Relaxed surfaces of WNb3C4 (Pm-3m)

Miller indices refer to the conventional cell with roughly a = 4.5 Å. A slab's termination, or an adsorbate's site, needn't be the most stable one. Unless it was free, the lattice is the bulk crystal's, which may come from another functional.

A (100) slab (12 C, 9 Nb and 3 W atoms), relaxed in r2SCAN+rVV10 with the first 8 atoms held:
24
Lattice="4.441 0 0 0 4.441 0 0 0 25.8824" pbc="T T F"
W 0 0 11.831
C 2.22 0 11.831
C 0 2.22 11.831
Nb 2.22 2.22 11.831
C 0 0 14.051
Nb 2.22 0 14.051
Nb 0 2.22 14.051
C 2.22 2.22 14.051
C 2.22 0 7.321
C 0 2.22 7.321
Nb 2.22 2.22 7.513
W 0 0 7.595
C 0 0 9.607
C 2.22 2.22 9.586
Nb 2.22 0 9.653
Nb 0 2.22 9.653
W 0 0 16.198
Nb 2.22 2.22 16.235
C 2.22 0 16.301
C 0 2.22 16.301
Nb 2.22 0 18.362
Nb 0 2.22 18.362
C 2.22 2.22 18.534
C 0 0 18.551

A (310) slab (32 C, 24 Nb and 8 W atoms), relaxed in r2SCAN+rVV10 with the first 20 atoms held:
64
Lattice="4.441 0 0 0 14.0435 0 0 0 26.0148" pbc="T T F"
C 0 2.107 11.603
Nb 2.22 2.107 11.603
C 0 9.128 11.603
Nb 2.22 9.128 11.603
Nb 0 0 12.305
C 2.22 0 12.305
W 0 7.022 12.305
C 2.22 7.022 12.305
C 0 4.915 13.007
Nb 2.22 4.915 13.007
C 0 11.937 13.007
Nb 2.22 11.937 13.007
W 0 2.809 13.71
C 2.22 2.809 13.71
Nb 0 9.83 13.71
C 2.22 9.83 13.71
C 0 0.702 14.412
Nb 2.22 0.702 14.412
C 0 7.724 14.412
Nb 2.22 7.724 14.412
C 0 0.654 7.418
Nb 2.22 0.576 7.591
C 2.22 5.572 8.074
C 2.22 12.664 8.057
Nb 0 12.654 8.276
W 0 5.473 8.385
C 0 3.534 8.687
C 0 10.542 8.686
Nb 2.22 3.597 8.928
Nb 2.22 10.605 8.929
W 0 1.635 9.389
C 2.22 8.496 9.444
C 2.22 1.393 9.477
Nb 0 8.608 9.588
Nb 2.22 6.495 10.092
C 0 6.37 10.189
C 0 13.368 10.209
Nb 2.22 13.323 10.284
Nb 0 4.197 10.939
C 2.22 4.248 10.899
W 0 11.248 10.924
C 2.22 11.231 10.905
Nb 0 5.625 15.072
C 2.22 5.609 15.108
C 2.22 12.598 15.117
W 0 12.686 15.063
Nb 2.22 3.505 15.731
C 0 3.498 15.787
Nb 2.22 10.353 15.933
C 0 10.499 15.867
W 0 8.216 16.384
Nb 0 1.263 16.59
C 2.22 1.425 16.581
C 2.22 8.376 16.608
Nb 2.22 6.269 17.072
Nb 2.22 13.25 17.078
C 0 6.342 17.307
C 0 13.3 17.282
W 0 4.229 17.657
Nb 0 11.344 17.747
C 2.22 4.252 17.936
C 2.22 11.288 17.952
Nb 2.22 2.335 18.455
C 0 2.335 18.642

A (110) slab (16 C, 12 Nb and 4 W atoms), relaxed in r2SCAN+rVV10:
32
Lattice="4.441 0 0 0 6.2805 0 0 0 27.3409" pbc="T T F"
C 0 4.622 7.439
Nb 2.22 4.674 7.629
C 2.22 3.152 8.93
C 2.22 6.273 8.878
Nb 0 6.225 9.035
W 0 3.286 9.104
Nb 2.22 1.572 10.389
C 0 1.564 10.51
C 0 4.748 10.53
Nb 2.22 4.708 10.626
C 2.22 0.027 12.087
Nb 0 3.126 12.093
C 2.22 3.128 12.098
W 0 6.273 12.091
C 0 1.56 13.641
Nb 2.22 1.593 13.631
C 0 4.7 13.699
Nb 2.22 4.733 13.71
W 0 3.133 15.249
Nb 0 6.267 15.248
C 2.22 6.268 15.243
C 2.22 3.167 15.254
Nb 2.22 1.568 16.715
C 0 1.608 16.811
C 0 4.704 16.83
Nb 2.22 4.712 16.951
W 0 0.146 18.237
Nb 0 3.084 18.306
C 2.22 0.012 18.411
C 2.22 3.133 18.463
Nb 2.22 1.534 19.712
C 0 1.482 19.902
